Relaxed structures: amorphous SiO2/HfO2 with an oxide layer of 50% Th and 50% Ti

Each slab has the added oxide between SiO2 below and HfO2 above. Learned potentials melted, quenched and relaxed it. DFT then relaxed only its middle, for up to 12 steps.

A slab (Hf24O112Si24Th4Ti4), relaxed in r2SCAN:
168
Lattice="10.5 0 0 0 10.5 0 0 0 29" pbc="T T F"
O 6.88 1.986 5.136
O 9.453 3.037 5.126
O 0.9 5.006 5.23
O 8.8 5.603 5.351
O 7.811 8.13 5.372
O 8.746 0.333 5.51
O 3.539 5.602 5.528
O 6.226 5.941 5.63
Si 8.409 1.913 5.712
Si 9.922 4.499 5.746
O 1.839 7.519 5.74
O 4.389 0.881 5.789
O 4.967 3.49 5.835
Si 2.026 5.938 5.994
Si 7.684 6.596 5.973
O 2.057 10.131 6.041
Si 5.539 1.998 6.059
Si 4.941 5.082 6.146
O 10.185 8.838 6.059
Si 8.664 9.329 6.12
Si 1.22 8.806 6.483
Si 3.386 0.126 6.83
O 8.416 2.32 7.284
O 10.035 4.465 7.375
O 3.985 9.291 7.516
O 5.978 1.661 7.605
O 1.813 5.718 7.594
O 7.998 6.759 7.587
O 8.048 9.364 7.64
O 4.933 5.23 7.75
O 3.024 1.074 8.074
O 1.264 8.725 8.105
O 1.68 3.224 8.172
Si 0.859 4.606 8.289
O 5.887 7.891 8.299
Si 7.259 2.281 8.399
Si 7.469 8.053 8.439
Si 4.512 8.521 8.817
Si 2.791 2.383 8.947
O 6.711 3.708 8.942
Si 5.256 4.408 9.087
O 3.259 7.596 9.302
O 4.077 3.284 9.369
Si 1.814 8.316 9.534
O 7.859 1.478 9.649
O 0.717 4.842 9.876
O 7.845 7.995 10.023
O 4.842 9.435 10.123
O 0.72 7.406 10.249
O 5.279 5.474 10.262
O 10.26 0.574 10.362
O 2.205 1.875 10.393
O 1.984 9.702 10.355
O 9.1 5.919 10.848
Si 1.292 0.548 10.886
Si 8.91 1.343 10.879
Si 0.216 6.013 10.885
Si 8.117 7.092 11.371
O 9.417 2.734 11.53
Si 4.813 8.989 11.7
Si 5.21 6.012 11.792
O 4.397 7.416 11.84
O 8.092 0.576 12.057
O 6.793 6.439 12.101
O 5.31 2.152 12.182
O 6.3 9.159 12.277
O 0.74 5.955 12.403
O 1.445 0.795 12.457
Th 3.28 2.946 12.607
O 8.952 7.861 12.591
O 3.794 9.901 12.559
O 4.451 4.888 12.652
Ti 6.673 1.366 12.998
O 1.42 8.631 13.29
Hf 9.674 3.157 13.462
O 1.215 3.215 13.707
Ti 2.375 10.112 13.699
O 9.07 4.976 13.785
Hf 0.129 7.276 13.83
O 7.769 2.47 13.986
Th 7.277 8.798 14.198
O 6.012 0.294 14.316
O 3.244 1.587 14.347
O 0.95 0.554 15.063
O 5.489 7.844 15.099
O 8.688 7.161 15.152
O 8.807 10.397 15.27
O 0.52 5.874 15.423
O 3.173 9.691 15.382
O 9.921 2.704 15.478
Ti 9.163 5.474 15.505
Hf 1.548 2.481 15.619
O 2.791 4.156 15.632
O 0.335 8.616 15.617
O 5.565 2.468 15.68
Si 10.304 10.134 15.778
Hf 4.609 0.561 15.927
O 5.188 5.284 15.892
Si 4.892 6.842 16.208
Th 7.818 2.057 16.412
Ti 4.475 3.67 16.486
O 8.019 4.636 16.65
O 3.294 6.978 16.596
O 6.576 0.079 16.82
O 3.344 1.902 16.904
Hf 1.852 5.397 17.052
Th 2.099 8.913 17.363
O 0.055 10.438 17.386
O 0.755 3.775 17.507
O 5.798 7.139 17.555
O 4.441 9.77 17.651
O 5.901 3.676 17.925
O 0.876 6.976 17.95
O 3.384 4.51 18.157
Hf 6.674 9.036 18.222
Hf 7.037 5.547 18.252
O 8.898 2.189 18.384
O 8.114 7.421 18.441
O 8.077 10.109 19.051
O 8.688 5.099 19.247
O 2.352 10.121 19.172
Hf 9.876 0.204 19.346
Hf 10.12 3.578 19.258
Hf 9.892 6.955 19.424
Hf 4.194 0.071 19.526
Hf 4.636 3.79 19.487
O 5.086 1.849 19.794
O 0.086 8.839 19.839
O 5.841 5.299 19.908
O 5.601 9.121 19.881
O 0.451 1.876 19.962
O 0.565 5.33 19.953
O 4.421 0.127 21.581
O 9.67 0.124 21.578
O 4.42 3.624 21.582
O 9.669 3.619 21.573
O 4.42 7.124 21.581
O 9.668 7.123 21.574
O 1.7 0.123 21.772
O 6.95 0.128 21.776
O 1.7 3.626 21.769
O 6.949 3.626 21.775
O 1.699 7.124 21.773
O 6.949 7.127 21.781
Hf 0.585 1.873 22.055
Hf 5.834 1.877 22.065
Hf 0.587 5.372 22.056
Hf 5.837 5.376 22.066
Hf 0.587 8.874 22.057
Hf 5.838 8.878 22.064
Hf 3.172 0.123 23.164
Hf 8.424 0.126 23.164
Hf 3.171 3.624 23.164
Hf 8.425 3.624 23.162
Hf 3.173 7.123 23.166
Hf 8.427 7.124 23.165
O 4.47 1.874 23.541
O 9.722 1.875 23.534
O 4.471 5.375 23.54
O 9.723 5.372 23.53
O 4.471 8.873 23.537
O 9.723 8.869 23.533
O 2.028 1.876 23.581
O 7.279 1.877 23.589
O 2.028 5.373 23.586
O 7.281 5.375 23.591
O 2.028 8.875 23.587
O 7.281 8.88 23.591

A slab (Hf24O112Si24Th4Ti4), relaxed in r2SCAN:
168
Lattice="10.5 0 0 0 10.5 0 0 0 30" pbc="T T F"
O 8.882 0.385 5.359
O 0.942 1.291 5.453
O 3.593 0.827 5.586
O 0.524 9.231 5.582
O 6.196 0.616 5.671
O 0.556 6.672 5.814
Si 10.387 0.167 5.939
O 2.601 3.229 6.095
Si 7.65 1.052 6.205
Si 2.325 1.642 6.195
O 7.774 2.646 6.152
O 9.667 4.363 6.31
O 2.803 8.039 6.318
Si 1.197 8.036 6.434
O 5.389 7.23 6.501
Si 4.857 0.524 6.57
O 7.023 5.058 6.575
Si 8.195 3.984 6.931
O 4.294 5.002 6.906
Si 0.125 5.529 6.88
Si 5.708 5.776 7.163
Si 4.173 8.086 7.179
Si 2.924 4.26 7.31
O 4.696 9.592 7.271
O 10.269 0.291 7.549
O 1.544 5.079 7.54
O 7.701 0.554 7.757
O 2.305 1.253 7.798
O 4.858 1.587 7.828
O 9.619 6.216 7.974
O 0.794 8.129 8.032
O 8.339 3.732 8.528
O 8.791 8.791 8.454
Si 8.999 10.402 8.46
Si 3.509 1.893 8.705
O 3.242 3.494 8.715
O 3.883 7.493 8.672
Si 9.894 7.629 8.71
O 5.988 5.991 8.751
Si 4.966 6.809 9.717
O 9.156 0.525 9.937
Si 8.553 3.824 10.109
O 3.649 1.401 10.208
O 9.894 7.253 10.286
O 10.139 3.58 10.377
O 5.859 7.967 10.461
O 6.717 0.09 10.647
O 4.24 5.78 10.707
O 7.711 2.606 10.787
O 8.204 5.252 10.803
Si 8.019 1.031 10.985
O 2.049 4.233 11.161
O 1.684 0.07 11.301
Si 5.882 9.353 11.29
Si 3.242 0.476 11.431
Si 9.177 6.389 11.479
O 4.285 9.698 11.463
Si 0.538 4.032 11.635
Si 3.407 4.911 11.811
O 10.428 5.493 12.193
O 10.066 9.148 12.229
O 8.582 0.782 12.505
O 4.216 3.717 12.512
O 8.457 7.275 12.602
Si 0.997 9.778 12.562
O 0.373 2.909 12.815
O 6.484 9.254 12.801
O 3.47 1.013 12.936
O 2.853 5.944 12.901
O 2.087 8.662 12.989
Ti 8.44 9.169 13.149
O 0.693 0.278 13.84
Ti 9.826 1.768 13.789
O 6.024 2.029 14.012
Hf 4.037 2.578 14.136
Th 1.315 6.607 14.203
Th 4.122 9.352 14.183
O 8.647 3.159 14.315
O 4.96 7.324 14.288
O 6.234 4.946 14.477
O 8.741 9.879 14.722
Ti 6.865 3.286 14.895
O 2.751 3.78 15.043
Si 5.893 6.372 15.182
O 10.153 7.839 15.219
O 10.011 5.373 15.362
O 3.582 0.867 15.521
O 7.362 7.029 15.515
O 2.226 8.687 15.451
O 10.245 1.77 15.632
O 2.491 6.175 16.037
O 5.061 3.163 16.095
Th 0.194 9.84 16.11
Hf 9.675 3.707 16.319
Ti 8.974 6.81 16.291
O 4.839 9.056 16.347
O 5.066 6.078 16.607
O 7.646 3.026 16.687
Hf 3.395 4.434 16.781
Si 3.404 0.907 17.138
Hf 3.075 7.852 17.133
O 0.809 3.886 17.481
O 9.195 8.211 17.526
O 2.833 2.387 17.567
O 8.701 5.209 17.597
O 2.5 10.124 17.61
O 7.257 0.56 17.774
Hf 6.035 2.544 17.845
O 4.805 0.84 17.997
O 1.265 8.007 18.046
Hf 5.925 9.428 17.987
O 6.849 7.62 18.166
O 0.226 0.696 18.305
O 3.153 6.035 18.357
O 5.075 4.223 18.454
O 4.463 8.188 18.731
Hf 5.318 6.262 18.751
Hf 1.345 2.615 19.023
Th 8.695 0.822 19.414
Hf 8.489 7.799 19.469
Hf 1.386 9.657 19.488
O 7.177 2.806 19.599
O 9.875 2.952 19.589
Hf 8.601 4.511 19.556
Hf 1.506 6.215 19.582
O 9.903 6.172 19.756
O 2.316 0.966 19.902
O 2.169 4.259 19.884
O 7.064 5.966 19.949
O 9.904 9.28 19.895
O 7.071 9.519 19.93
O 2.296 7.93 20.174
O 4.594 6.173 20.88
O 4.592 2.625 21.057
O 4.527 9.666 21.166
O 7.951 0.946 21.599
O 8.045 4.338 21.577
O 8.006 7.796 21.578
Hf 3.493 0.927 21.68
Hf 3.46 4.292 21.653
O 2.108 6.047 21.682
Hf 3.575 7.953 21.734
O 2.042 9.719 21.712
O 2.168 2.649 21.799
Hf 6.481 2.638 21.977
Hf 6.48 6.141 21.977
Hf 6.481 9.639 21.98
O 5.591 0.888 22.602
O 10.066 2.629 22.633
O 5.592 4.389 22.595
O 10.065 6.134 22.636
O 5.59 7.888 22.604
O 10.065 9.632 22.645
Hf 9.002 0.886 23.349
Hf 9.004 4.387 23.337
Hf 9.003 7.887 23.345
O 2.643 0.884 23.523
O 2.645 4.388 23.521
O 2.647 7.887 23.533
Hf 1.316 2.634 23.57
Hf 1.317 6.135 23.572
Hf 1.318 9.632 23.575
O 7.788 2.636 23.696
O 7.787 6.131 23.692
O 7.786 9.633 23.703
O 0.277 0.887 24.419
O 0.278 4.382 24.409
O 0.276 7.881 24.417

A slab (Hf24O112Si24Th4Ti4), relaxed in r2SCAN:
168
Lattice="10.5 0 0 0 10.5 0 0 0 29" pbc="T T F"
O 8.595 2.858 5.094
O 0.786 3.398 5.27
O 10.207 0.818 5.358
O 5.875 2.416 5.415
O 2.65 5.409 5.432
O 3.262 2.797 5.568
O 3.583 8.041 5.642
O 1.741 9.798 5.634
Si 10.053 2.413 5.696
O 4.184 0.282 5.854
Si 7.246 3.088 5.995
Si 2.167 3.931 5.973
Si 4.482 1.883 6.099
O 9.866 8.601 6.052
O 5.073 6.066 6.206
Si 3.532 6.531 6.246
O 7.477 7.368 6.244
Si 3.209 9.513 6.229
Si 0.245 10.005 6.168
O 7.181 4.684 6.277
Si 6.567 6.095 6.78
Si 8.673 8.107 7.076
O 10.048 2.59 7.306
O 7.49 2.323 7.404
O 2.063 4.099 7.607
O 4.572 2.184 7.688
O 2.935 6.519 7.766
O 3.147 9.309 7.832
O 0.291 10.341 7.758
O 8.343 9.506 7.871
Si 8.811 2.454 8.326
O 8.938 7.068 8.345
O 6.499 6.269 8.401
Si 2.335 5.307 8.678
Si 9.527 10.202 8.768
O 9.028 1.145 9.251
Si 4.275 2.017 9.262
O 8.538 3.614 9.388
Si 7.732 6.767 9.422
Si 3.421 9.61 9.389
O 4.352 0.433 9.508
O 3.604 4.97 9.645
O 1.035 5.631 9.557
O 5.432 3.029 9.808
O 1.919 9.745 9.936
O 9.9 9.307 10.041
O 2.881 2.469 10.105
O 7.283 8.008 10.352
O 4.107 8.575 10.449
Si 4.822 4.362 10.516
O 8.524 5.825 10.517
Si 8.633 4.235 10.859
Si 0.772 9.121 10.855
O 5.835 5.472 10.999
Ti 0.66 5.724 11.357
O 0.923 7.629 11.42
O 10.112 4.039 11.503
Si 2.734 3.183 11.601
O 4.254 3.66 11.923
O 1.973 4.617 11.886
Si 7.257 8.429 11.938
Si 4.398 9.129 11.977
O 3.572 0.061 12.141
O 7.714 3.842 12.129
O 5.98 9.428 12.102
O 0.824 10.246 12.097
O 8.584 9.152 12.487
O 2.016 2.108 12.603
Si 2.167 0.482 12.796
Hf 6.39 5.295 12.934
O 6.989 7.139 12.909
O 10.239 5.962 13.175
O 3.867 8.244 13.202
Th 9.755 3.672 14.039
Th 9.923 9.776 14.119
O 4.929 5.14 14.201
O 1.919 10.492 14.296
O 9.247 1.48 14.4
O 7.674 4.707 14.55
Si 10.356 6.736 14.592
O 0.937 7.926 14.787
O 8.978 7.559 15.004
Th 3.473 8.877 15.318
O 4.425 0.443 15.495
O 0.66 2.844 15.633
O 0.042 5.546 15.649
O 7.873 10.011 15.587
O 5.532 7.476 15.679
O 5.838 3.33 16.036
Si 7.276 4.1 16.021
Hf 7.372 8.176 16.002
Hf 4.677 5.597 16.067
O 3.03 6.641 16.136
O 8.579 3.188 16.257
O 10.414 10.488 16.287
Ti 9.06 1.268 16.367
Hf 4.291 2.073 16.47
O 3.033 3.723 16.456
O 6.975 5.389 16.99
Ti 1.405 3.126 17.18
O 2.251 8.895 17.364
Th 1.218 6.814 17.476
O 2.449 1.466 17.656
O 7.844 1.125 17.802
O 10.319 1.756 17.939
O 7.549 8.552 17.934
O 4.924 8.959 17.913
O 0.571 4.654 18.072
O 4.681 5.099 18.1
O 10.294 8.556 18.096
Hf 0.966 10.335 18.122
O 5.083 1.463 18.186
Hf 6.418 10.272 18.494
Hf 6.511 5.16 19.099
O 8.005 3.707 19.234
O 2.787 6.639 19.238
O 8.093 6.418 19.404
Hf 9.039 1.608 19.536
O 2.79 3.347 19.52
Hf 8.932 8.347 19.525
Hf 3.858 8.428 19.45
Hf 3.611 1.392 19.574
Hf 9.637 4.92 19.568
O 2.586 10.173 19.585
Ti 3.691 4.887 19.691
O 7.858 10.204 19.895
O 10.402 10.477 19.895
O 5.302 6.747 20.024
O 10.486 6.784 19.989
O 10.374 3.147 20.135
O 5.31 3.723 20.06
O 5.113 10.298 20.079
O 4.014 1.553 21.658
O 9.264 1.559 21.652
O 4.01 5.057 21.656
O 9.259 5.059 21.653
O 4.012 8.557 21.659
O 9.262 8.551 21.655
O 6.541 1.553 21.845
O 6.537 5.053 21.846
O 6.539 8.554 21.847
O 1.29 1.552 21.854
O 1.288 5.053 21.858
O 1.289 8.547 21.857
Hf 0.175 3.303 22.14
Hf 5.423 3.303 22.137
Hf 0.173 6.8 22.145
Hf 5.423 6.803 22.136
Hf 0.176 10.3 22.139
Hf 5.423 10.304 22.14
Hf 2.76 1.551 23.243
Hf 8.011 1.553 23.235
Hf 2.761 5.051 23.244
Hf 8.008 5.053 23.237
Hf 2.761 8.55 23.246
Hf 8.008 8.552 23.238
O 4.054 3.302 23.609
O 9.302 3.305 23.608
O 4.057 6.803 23.612
O 9.302 6.802 23.617
O 4.054 10.305 23.615
O 9.302 10.306 23.606
O 1.612 3.301 23.67
O 6.86 3.303 23.663
O 1.614 6.8 23.676
O 6.861 6.803 23.661
O 1.612 10.299 23.668
O 6.862 10.304 23.663

A slab (Hf24O112Si24Th4Ti4), relaxed in r2SCAN:
168
Lattice="10.5 0 0 0 10.5 0 0 0 29" pbc="T T F"
O 2.804 2.815 5.135
O 8.186 3.61 5.116
O 4.209 0.537 5.346
O 5.684 2.677 5.282
O 9.304 6.249 5.373
O 7.726 0.898 5.5
O 0.268 4.088 5.456
O 0.856 7.983 5.558
Si 4.201 2.12 5.708
Si 7.235 2.443 5.791
Si 9.264 4.665 5.79
O 8.827 8.846 5.799
O 6.186 9.282 5.779
O 3.549 8.567 5.866
Si 1.425 3.113 6.027
Si 9.853 7.605 6.109
Si 4.667 9.713 6.167
Si 7.643 9.903 6.192
O 0.707 1.694 6.42
Si 2.077 8.446 6.541
O 1.689 9.894 7.146
O 4.124 2.274 7.314
O 8.797 4.752 7.344
O 7.365 2.613 7.413
O 1.978 3.761 7.412
Si 0.971 0.713 7.703
O 10.065 7.369 7.735
O 2.145 7.383 7.774
O 4.688 10.034 7.755
O 7.71 10.076 7.802
Si 2.926 2.761 8.281
Si 7.881 3.848 8.331
O 10.11 0.345 8.466
O 1.993 1.491 8.711
Si 0.854 7.152 8.739
Si 8.715 10.246 9.019
O 6.755 4.512 9.285
Si 4.545 9.548 9.336
O 8.859 3.14 9.457
O 0.723 5.723 9.479
O 3.388 3.571 9.585
O 8.932 8.789 9.648
O 4.142 8.018 9.843
O 1.013 8.312 9.848
O 6.046 9.617 9.908
O 3.514 10.463 10.112
O 8.065 0.567 10.288
O 0.313 1.698 10.621
Si 9.679 2.775 10.814
Si 6.421 4.859 10.848
O 5.976 6.402 10.776
Si 0.065 5.794 10.945
Si 3.551 4.24 11.039
O 9.136 6.657 11.038
Th 1.502 10.243 11.042
O 3.435 5.856 11.088
Si 4.537 7.074 11.091
Si 6.94 10.169 11.099
Si 9.024 8.294 11.178
O 10.179 4.271 11.341
O 5.127 3.968 11.443
O 7.652 8.902 11.866
O 10.185 9.014 12.036
O 6.039 0.473 12.136
O 2.55 3.565 12.113
O 7.418 4.607 12.079
O 8.92 2.367 12.246
O 0.83 6.312 12.23
O 3.492 1.217 12.563
O 4.752 7.724 12.596
O 2.149 9.067 12.848
O 0.983 1.432 13.125
Si 2.374 2.282 13.109
Si 4.911 0.753 13.253
Ti 0.912 7.884 13.397
Th 9.104 5.172 13.569
Ti 9.644 1.851 13.814
O 9.429 7.294 13.803
Si 5.115 8.378 14.047
O 4.51 9.901 14.076
O 5.464 1.852 14.235
Th 5.853 4.014 14.151
O 8.825 0.38 14.289
O 0.2 3.588 14.374
O 1.846 6.826 14.489
O 6.684 8.446 14.512
O 2.748 2.697 14.63
O 7.343 5.627 14.749
Hf 8.789 8.922 14.72
O 8.323 2.984 14.854
O 4.173 5.074 14.867
O 0.333 9.086 14.894
O 4.48 7.722 15.406
Ti 1.319 3.14 15.693
Hf 2.993 6.209 15.945
Th 2.226 9.809 15.954
O 0.846 1.391 16.079
O 6.336 3.717 16.382
O 8.415 8.287 16.526
Hf 6.52 7.633 16.613
Ti 8.021 3.005 16.705
O 1.683 4.701 16.656
O 1.898 7.768 16.937
O 9.855 3.339 17.122
O 8.256 1.409 17.543
O 5.908 9.04 17.647
O 3.444 10.234 17.622
O 4.193 6.087 17.702
O 0.458 9.925 17.728
O 4.121 3.1 17.813
O 9.925 6.172 17.933
Hf 10.312 1.255 17.968
Hf 5.477 4.481 18.085
O 6.916 6.257 18.12
Hf 0.316 8.011 18.278
Hf 0.463 4.479 18.449
O 1.282 2.472 18.65
O 7.298 3.622 18.705
Hf 4.79 9.926 19.082
Hf 8.466 6.21 19.441
O 6.419 0.577 19.508
Hf 3.123 2.835 19.465
O 2.091 4.762 19.486
Hf 3.256 6.489 19.546
O 1.642 7.562 19.566
Hf 7.695 1.922 19.702
O 9.565 1.2 19.846
O 9.383 7.901 19.795
O 9.598 4.591 19.943
O 4.471 8.071 19.933
O 4.003 1.127 19.968
O 4.582 4.548 19.954
O 3.094 2.781 21.607
O 8.344 2.789 21.61
O 3.099 6.287 21.606
O 8.347 6.286 21.611
O 3.097 9.792 21.61
O 8.348 9.786 21.611
O 0.372 2.787 21.806
O 5.622 2.784 21.804
O 0.375 6.285 21.8
O 5.625 6.287 21.807
O 0.374 9.786 21.808
O 5.627 9.787 21.801
Hf 4.508 1.035 22.094
Hf 9.76 1.036 22.094
Hf 4.511 4.535 22.09
Hf 9.758 4.536 22.094
Hf 4.512 8.037 22.092
Hf 9.761 8.035 22.095
Hf 1.846 2.784 23.193
Hf 7.093 2.785 23.194
Hf 1.847 6.284 23.189
Hf 7.097 6.285 23.197
Hf 1.846 9.786 23.195
Hf 7.096 9.786 23.194
O 0.698 1.036 23.622
O 3.139 1.037 23.57
O 5.947 1.035 23.62
O 8.388 1.038 23.565
O 0.7 4.538 23.619
O 3.141 4.535 23.56
O 5.948 4.535 23.619
O 8.39 4.537 23.569
O 0.7 8.033 23.62
O 3.141 8.037 23.561
O 5.949 8.039 23.622
O 8.391 8.036 23.567

A slab (Hf24O112Si24Th4Ti4), relaxed in r2SCAN:
168
Lattice="10.5 0 0 0 10.5 0 0 0 29" pbc="T T F"
O 7.322 1.73 5.323
O 6.641 9.567 5.402
O 9.236 10.458 5.431
O 0.609 8.67 5.547
O 7.77 4.581 5.64
O 7.495 7.1 5.588
O 1.306 0.767 5.791
Si 7.697 0.242 5.875
O 10.034 6.24 5.854
O 2.22 6.694 6.048
O 4.83 7.526 5.99
Si 6.352 8.117 6.134
Si 0.179 10.134 6.086
Si 7.357 3.101 6.229
Si 8.454 5.959 6.231
O 3.028 2.708 6.261
Si 0.727 7.261 6.348
O 4.219 4.967 6.351
Si 3.73 6.478 6.615
O 5.844 3.1 6.846
Si 1.938 1.7 6.963
Si 4.263 3.494 7.017
O 8.655 2.882 7.158
O 7.672 0.173 7.509
O 6.643 8.289 7.717
O 0.143 10.117 7.716
O 0.671 2.4 7.764
O 8.443 6.073 7.864
O 0.541 7.594 7.949
O 2.887 0.908 8.049
O 3.634 6.554 8.212
Si 9.725 2.888 8.345
Si 7.491 9.409 8.518
O 3.903 3.24 8.61
Si 0.024 8.908 8.797
O 10.012 4.357 8.98
O 8.913 8.732 8.968
Si 8.789 5.362 9.249
Si 3.129 1.979 9.334
O 9.199 1.754 9.391
O 7.577 4.517 9.93
Si 3.659 6.759 9.912
O 7.15 10.267 9.867
O 0.848 9.394 10.02
O 1.937 2.876 10.053
O 9.421 6.386 10.283
Si 8.214 0.932 10.396
O 3.093 5.337 10.449
O 3.747 1.213 10.625
O 5.12 7.167 10.562
O 2.701 7.874 10.74
O 7.213 2.078 10.97
Si 2.358 4.058 11.092
Si 7.534 3.626 11.307
Si 1.389 8.637 11.32
O 9.208 0.177 11.441
O 1.013 4.564 11.845
Si 9.364 6.954 11.774
O 9.057 3.462 11.93
O 0.31 7.607 11.918
O 7.946 7.684 11.876
Ti 6.152 7.771 12.05
Si 3.792 1.753 12.2
O 3.352 3.332 12.159
O 6.579 4.364 12.352
O 1.209 9.855 12.402
O 5.333 1.567 12.627
O 6.165 9.516 12.602
Si 10.174 4.354 12.672
Si 10.201 10.498 12.725
O 9.386 5.793 12.928
Si 6.112 0.428 13.43
O 2.97 1.02 13.364
O 10.329 1.429 13.429
O 5.88 6.839 13.572
O 9.479 9.53 13.796
O 7.447 1.19 14.017
O 10.355 3.842 14.187
Ti 6.256 4.799 14.162
Ti 8.995 2.297 14.404
O 4.991 3.735 14.669
O 7.862 3.89 14.74
O 5.299 10.435 14.767
O 3.271 5.586 14.858
O 0.604 6.998 14.917
Th 2.926 0.146 15.427
O 3.537 8.297 15.354
Th 9.506 5.594 15.576
Ti 2.264 6.844 15.609
O 8.351 7.516 15.556
Th 5.852 8.123 15.741
Hf 9.315 9.228 15.703
Hf 3.146 3.712 15.764
O 1.607 2.22 15.919
O 6.477 5.763 15.911
O 9.288 1.753 16.063
O 0.943 9.376 16.083
O 7.447 9.835 16.147
O 4.141 1.929 16.186
O 1.418 4.993 16.366
Th 6.335 1.353 16.579
O 4.654 10.147 17.308
Hf 0.446 1.878 17.489
O 4.098 4.212 17.494
O 9.807 3.958 17.556
O 2.173 7.153 17.618
O 5.027 7.059 17.656
O 9.803 10.291 17.726
O 6.997 3.408 17.841
Hf 5.947 5.172 17.758
O 10.079 6.987 17.751
O 1.952 0.419 18.056
Hf 0.992 8.963 18.094
Hf 0.986 5.343 18.274
O 1.679 3.273 18.494
O 7.094 0.932 18.583
O 7.636 5.623 18.82
O 7.734 8.675 18.954
Hf 8.584 3.698 19.101
Hf 3.838 10.435 19.075
Hf 3.743 7.195 19.193
Hf 8.54 10.449 19.319
O 9.673 1.912 19.442
Hf 3.445 3.686 19.383
Hf 8.814 7.155 19.368
O 2.541 8.858 19.385
O 4.357 1.863 19.611
O 2.498 5.513 19.571
O 4.964 5.252 19.663
O 10.009 5.264 19.745
O 4.94 8.833 19.735
O 10.219 8.802 19.728
O 1.377 0.087 21.309
O 6.626 0.088 21.299
O 1.375 3.586 21.306
O 6.624 3.591 21.299
O 1.377 7.091 21.305
O 6.625 7.087 21.297
O 4.098 0.091 21.491
O 9.351 0.088 21.499
O 4.095 3.588 21.491
O 9.349 3.59 21.498
O 4.099 7.089 21.498
O 9.347 7.092 21.493
Hf 5.214 1.84 21.778
Hf 10.466 1.839 21.791
Hf 5.212 5.338 21.78
Hf 10.462 5.342 21.784
Hf 5.215 8.84 21.778
Hf 10.467 8.839 21.789
Hf 2.633 0.088 22.89
Hf 7.878 0.087 22.885
Hf 2.628 3.587 22.888
Hf 7.875 3.588 22.885
Hf 2.628 7.088 22.889
Hf 7.875 7.088 22.884
O 1.334 1.84 23.266
O 3.778 1.839 23.308
O 6.582 1.841 23.252
O 9.023 1.838 23.311
O 1.331 5.343 23.257
O 3.773 5.335 23.309
O 6.578 5.339 23.256
O 9.021 5.341 23.308
O 1.336 8.838 23.264
O 3.779 8.842 23.308
O 6.583 8.84 23.253
O 9.024 8.836 23.312
